Relaxed structures: Fm-3m Pd(110) on Fd-3m La2Hf2O7(110)

8 cells of Pd(110) on 1 of La2Hf2O7(110), with [001] along [1-10]; the film is strained by −2.6% and −2.6% in the plane and +3.6% along its normal. The learned potential PET-MAD placed the film on the substrate, for up to three pairs of terminations. DFT then relaxed up to 6 Å on each side of the interface, with the rest of the substrate held and the rest of the film rigid, and the same atoms of each slab alone.

The strained slab of Fm-3m Pd(110) alone (Pd72), relaxed in r2SCAN+rVV10:
72
Lattice="7.5917 0 0 0 10.7363 0 0 0 25.6" pbc="T T F"
Pd 1.902 0.1 7.184
Pd 5.697 0.1 7.184
Pd 1.902 2.784 7.184
Pd 5.697 2.784 7.184
Pd 1.902 5.468 7.184
Pd 5.697 5.468 7.184
Pd 1.902 8.152 7.184
Pd 5.697 8.152 7.184
Pd 0.003 1.442 8.527
Pd 3.799 1.442 8.527
Pd 0.003 4.126 8.527
Pd 3.799 4.126 8.527
Pd 0.003 6.81 8.527
Pd 3.799 6.81 8.527
Pd 0.003 9.494 8.527
Pd 3.799 9.494 8.527
Pd 1.901 0.1 9.965
Pd 5.696 0.1 9.965
Pd 1.901 2.784 9.965
Pd 5.696 2.784 9.965
Pd 1.901 5.469 9.965
Pd 5.696 5.469 9.965
Pd 1.901 8.153 9.965
Pd 5.696 8.153 9.965
Pd 0.003 1.443 11.39
Pd 3.799 1.443 11.39
Pd 0.003 4.127 11.39
Pd 3.799 4.127 11.39
Pd 0.003 6.811 11.39
Pd 3.799 6.811 11.39
Pd 0.003 9.495 11.39
Pd 3.799 9.495 11.39
Pd 1.901 0.101 12.803
Pd 5.697 0.101 12.803
Pd 1.901 2.786 12.803
Pd 5.697 2.786 12.803
Pd 1.901 5.47 12.803
Pd 5.697 5.47 12.803
Pd 1.901 8.154 12.803
Pd 5.697 8.154 12.803
Pd 0.003 1.443 14.203
Pd 3.799 1.443 14.203
Pd 0.003 4.127 14.203
Pd 3.799 4.127 14.203
Pd 0.003 6.811 14.203
Pd 3.799 6.811 14.203
Pd 0.003 9.495 14.203
Pd 3.799 9.495 14.203
Pd 1.901 0.102 15.629
Pd 5.697 0.102 15.629
Pd 1.901 2.786 15.629
Pd 5.697 2.786 15.629
Pd 1.901 5.47 15.629
Pd 5.697 5.47 15.629
Pd 1.901 8.154 15.629
Pd 5.697 8.154 15.629
Pd 0.004 1.442 17.076
Pd 3.8 1.442 17.076
Pd 0.004 4.126 17.076
Pd 3.8 4.126 17.076
Pd 0.004 6.81 17.076
Pd 3.8 6.81 17.076
Pd 0.004 9.494 17.076
Pd 3.8 9.494 17.076
Pd 1.903 0.099 18.425
Pd 5.699 0.099 18.425
Pd 1.903 2.783 18.425
Pd 5.699 2.783 18.425
Pd 1.903 5.467 18.425
Pd 5.699 5.467 18.425
Pd 1.903 8.151 18.425
Pd 5.699 8.151 18.425
